Relaxed surfaces of TcTa3S6 (P6322)

Miller indices refer to the conventional cell with roughly a = 5.8 Å, c = 12.0 Å. A slab's termination, or an adsorbate's site, needn't be the most stable one. Unless it was free, the lattice is the bulk crystal's, which may come from another functional.

A (0001) slab (24 S, 12 Ta and 4 Tc atoms), relaxed in RPBE:
40
Lattice="5.8177 0 0 0 10.0766 0 0 0 27.0851" pbc="T T F"
Tc 0.025 6.723 7.692
S 3.873 0.016 8.893
S 0.963 1.67 8.905
S 3.858 3.347 8.892
S 0.976 5.053 8.936
S 3.914 6.705 8.916
S 0.945 8.407 8.936
Ta 5.783 0.022 10.493
Ta 2.903 1.676 10.491
Ta 5.781 3.335 10.453
Ta 2.944 5.031 10.495
Ta 2.939 8.404 10.456
Ta 0.015 6.719 10.577
S 0.96 1.695 12.057
S 3.892 3.35 12.07
S 0.972 4.988 12.055
S 3.858 6.733 12.082
S 1.002 8.423 12.065
S 3.861 10.067 12.071
Tc 0.002 3.361 13.534
Tc 2.907 8.4 13.551
S 4.868 1.695 15.003
S 1.907 3.385 15.02
S 4.866 5.029 15.014
S 1.949 6.733 15.029
S 4.834 8.388 15.015
S 1.937 10.027 15.03
Ta 2.893 1.68 16.508
Ta 5.788 3.366 16.629
Ta 2.944 5.06 16.592
Ta 0.006 6.715 16.594
Ta 2.946 8.373 16.632
Ta 5.782 10.069 16.59
S 1.933 0.015 18.149
S 1.964 3.368 18.149
S 4.813 1.667 18.169
S 4.854 5.054 18.192
S 1.946 6.708 18.18
S 4.868 8.385 18.193
Tc 2.883 1.685 19.393

A (0001) slab with H added as an adsorbate (1 H, 48 S, 24 Ta and 8 Tc atoms), relaxed in RPBE with the first 42 atoms held:
81
Lattice="5.8177 10.0766 0 -5.8177 10.0766 0 0 0 27.0851" pbc="T T F"
Tc 0.025 6.723 6.442
Tc 0.025 16.8 6.442
S -1.945 10.093 7.643
S 3.873 10.093 7.643
S -1.96 13.424 7.642
S 3.858 13.424 7.642
S 0.963 1.67 7.655
S 0.976 5.053 7.686
S -1.904 6.705 7.666
S 0.945 8.407 7.686
S 0.963 11.747 7.655
S 0.976 15.13 7.686
S -1.904 16.781 7.666
S 0.945 18.483 7.686
Ta -0.037 3.335 9.203
Ta -2.873 5.031 9.245
Ta -2.879 8.404 9.206
Ta 2.939 8.404 9.206
Ta -0.035 10.098 9.243
Ta 5.783 10.098 9.243
Ta -2.915 11.753 9.241
Ta 2.903 11.753 9.241
Ta -0.037 13.411 9.203
Ta -2.873 15.107 9.245
Ta 0.015 6.719 9.327
Ta 0.015 16.795 9.327
S 0.96 1.695 10.807
S -1.926 3.35 10.82
S 0.972 4.988 10.805
S -1.959 6.733 10.832
S 3.858 6.733 10.832
S -4.815 8.423 10.815
S 1.002 8.423 10.815
S -1.957 10.067 10.821
S 3.861 10.067 10.821
S 0.96 11.772 10.807
S -1.926 13.427 10.82
S 0.972 15.065 10.805
Tc 0.002 3.361 12.284
Tc -2.911 8.4 12.301
Tc 2.907 8.4 12.301
Tc 0.002 13.438 12.284
S -0.94 11.77 13.737
S -0.952 1.695 13.753
S 1.902 3.393 13.754
S -0.955 5.027 13.765
S -3.865 6.736 13.78
S 1.953 6.735 13.78
S -0.979 8.386 13.766
S 4.834 8.392 13.765
S -3.883 10.02 13.767
S 1.936 10.02 13.783
S 1.898 13.465 13.776
S -0.953 15.113 13.763
Ta -2.919 11.763 15.206
Ta -2.875 5.061 15.346
Ta 0.011 6.708 15.346
Ta -0.043 10.073 15.338
Ta 5.787 10.071 15.337
Ta 2.888 11.756 15.259
Ta -2.874 15.127 15.338
Ta 0.01 16.8 15.345
Ta -0.026 3.365 15.379
Ta -2.87 8.382 15.383
Ta 2.948 8.373 15.386
Ta -0.045 13.443 15.38
S -0.961 5.05 16.944
S -3.867 6.717 16.931
S 1.95 6.699 16.931
S -0.945 8.384 16.939
S -3.856 10.138 16.894
S 1.923 10.097 16.897
S -1.059 11.743 16.917
S 4.803 11.741 16.91
S -3.839 13.4 16.899
S 1.955 13.438 16.895
S -0.968 15.139 16.938
S -0.942 18.469 16.945
Tc 2.878 11.76 18.147
Tc -2.94 11.759 18.229
H -2.937 11.768 19.937

A (0001) slab with H added as an adsorbate (1 H, 48 S, 24 Ta and 8 Tc atoms), relaxed in RPBE with the first 42 atoms held:
81
Lattice="5.8177 10.0766 0 -5.8177 10.0766 0 0 0 27.0851" pbc="T T F"
Tc 0.025 6.723 6.442
Tc 0.025 16.8 6.442
S -1.945 10.093 7.643
S 3.873 10.093 7.643
S -1.96 13.424 7.642
S 3.858 13.424 7.642
S 0.963 1.67 7.655
S 0.976 5.053 7.686
S -1.904 6.705 7.666
S 0.945 8.407 7.686
S 0.963 11.747 7.655
S 0.976 15.13 7.686
S -1.904 16.781 7.666
S 0.945 18.483 7.686
Ta -0.037 3.335 9.203
Ta -2.873 5.031 9.245
Ta -2.879 8.404 9.206
Ta 2.939 8.404 9.206
Ta -0.035 10.098 9.243
Ta 5.783 10.098 9.243
Ta -2.915 11.753 9.241
Ta 2.903 11.753 9.241
Ta -0.037 13.411 9.203
Ta -2.873 15.107 9.245
Ta 0.015 6.719 9.327
Ta 0.015 16.795 9.327
S 0.96 1.695 10.807
S -1.926 3.35 10.82
S 0.972 4.988 10.805
S -1.959 6.733 10.832
S 3.858 6.733 10.832
S -4.815 8.423 10.815
S 1.002 8.423 10.815
S -1.957 10.067 10.821
S 3.861 10.067 10.821
S 0.96 11.772 10.807
S -1.926 13.427 10.82
S 0.972 15.065 10.805
Tc 0.002 3.361 12.284
Tc -2.911 8.4 12.301
Tc 2.907 8.4 12.301
Tc 0.002 13.438 12.284
S -0.949 1.694 13.743
S -0.944 11.772 13.75
S 1.905 3.385 13.777
S -0.957 5.038 13.759
S -3.869 6.739 13.783
S 1.949 6.73 13.784
S -0.99 8.388 13.778
S 4.833 8.38 13.764
S -3.874 10.021 13.788
S 1.936 10.02 13.774
S 1.909 13.467 13.761
S -0.958 15.103 13.771
Ta 2.89 11.757 15.248
Ta -2.877 5.058 15.343
Ta 0.003 6.713 15.35
Ta -0.025 10.078 15.333
Ta 5.775 10.064 15.329
Ta -2.912 11.761 15.283
Ta 0.002 16.786 15.348
Ta -0.04 3.371 15.372
Ta -2.877 8.376 15.397
Ta 2.945 8.372 15.385
Ta -0.021 13.437 15.374
Ta -2.883 15.127 15.354
S -0.969 5.054 16.945
S 1.945 6.704 16.936
S -0.946 8.397 16.946
S -3.907 10.12 16.891
S 1.937 10.101 16.892
S -1.005 11.744 16.912
S 4.804 11.737 16.889
S -3.883 13.414 16.896
S 1.967 13.437 16.898
S -0.966 15.119 16.945
S 1.943 16.783 16.936
S -0.95 18.461 16.944
Tc 2.901 11.758 18.142
Tc -3.067 11.757 18.216
H -4.399 11.771 19.25

A (0001) slab with OH added as an adsorbate (1 H, 1 O, 48 S, 24 Ta and 8 Tc atoms), relaxed in RPBE with the first 42 atoms held:
82
Lattice="5.8177 10.0766 0 -5.8177 10.0766 0 0 0 27.0851" pbc="T T F"
Tc 0.025 6.723 6.442
Tc 0.025 16.8 6.442
S -1.945 10.093 7.643
S 3.873 10.093 7.643
S -1.96 13.424 7.642
S 3.858 13.424 7.642
S 0.963 1.67 7.655
S 0.976 5.053 7.686
S -1.904 6.705 7.666
S 0.945 8.407 7.686
S 0.963 11.747 7.655
S 0.976 15.13 7.686
S -1.904 16.781 7.666
S 0.945 18.483 7.686
Ta -0.037 3.335 9.203
Ta -2.873 5.031 9.245
Ta -2.879 8.404 9.206
Ta 2.939 8.404 9.206
Ta -0.035 10.098 9.243
Ta 5.783 10.098 9.243
Ta -2.915 11.753 9.241
Ta 2.903 11.753 9.241
Ta -0.037 13.411 9.203
Ta -2.873 15.107 9.245
Ta 0.015 6.719 9.327
Ta 0.015 16.795 9.327
S 0.96 1.695 10.807
S -1.926 3.35 10.82
S 0.972 4.988 10.805
S -1.959 6.733 10.832
S 3.858 6.733 10.832
S -4.815 8.423 10.815
S 1.002 8.423 10.815
S -1.957 10.067 10.821
S 3.861 10.067 10.821
S 0.96 11.772 10.807
S -1.926 13.427 10.82
S 0.972 15.065 10.805
Tc 0.002 3.361 12.284
Tc -2.911 8.4 12.301
Tc 2.907 8.4 12.301
Tc 0.002 13.438 12.284
S -0.941 11.77 13.741
S -0.952 1.695 13.754
S 1.903 3.391 13.761
S -0.953 5.027 13.766
S -3.866 6.734 13.78
S 1.951 6.734 13.783
S -0.981 8.385 13.773
S 4.833 8.388 13.765
S -3.882 10.021 13.771
S 1.936 10.021 13.781
S 1.902 13.465 13.772
S -0.954 15.111 13.766
Ta -2.919 11.763 15.23
Ta -2.875 5.06 15.346
Ta -0.04 10.074 15.336
Ta 5.785 10.07 15.332
Ta 2.887 11.757 15.257
Ta -2.872 15.127 15.341
Ta 0.01 16.797 15.346
Ta -0.026 3.361 15.38
Ta 0.01 6.706 15.35
Ta -2.872 8.38 15.382
Ta 2.947 8.373 15.387
Ta -0.04 13.445 15.376
S -0.96 5.047 16.946
S -3.867 6.716 16.933
S 1.951 6.699 16.934
S -0.948 8.388 16.941
S -3.865 10.136 16.89
S 1.924 10.098 16.897
S -1.058 11.75 16.915
S 4.806 11.736 16.908
S -3.834 13.393 16.901
S 1.956 13.441 16.896
S -0.967 15.133 16.941
S -0.943 18.469 16.946
Tc 2.883 11.762 18.144
Tc -2.95 11.751 18.247
O -3.128 11.847 20.137
H -2.9 11.093 20.711
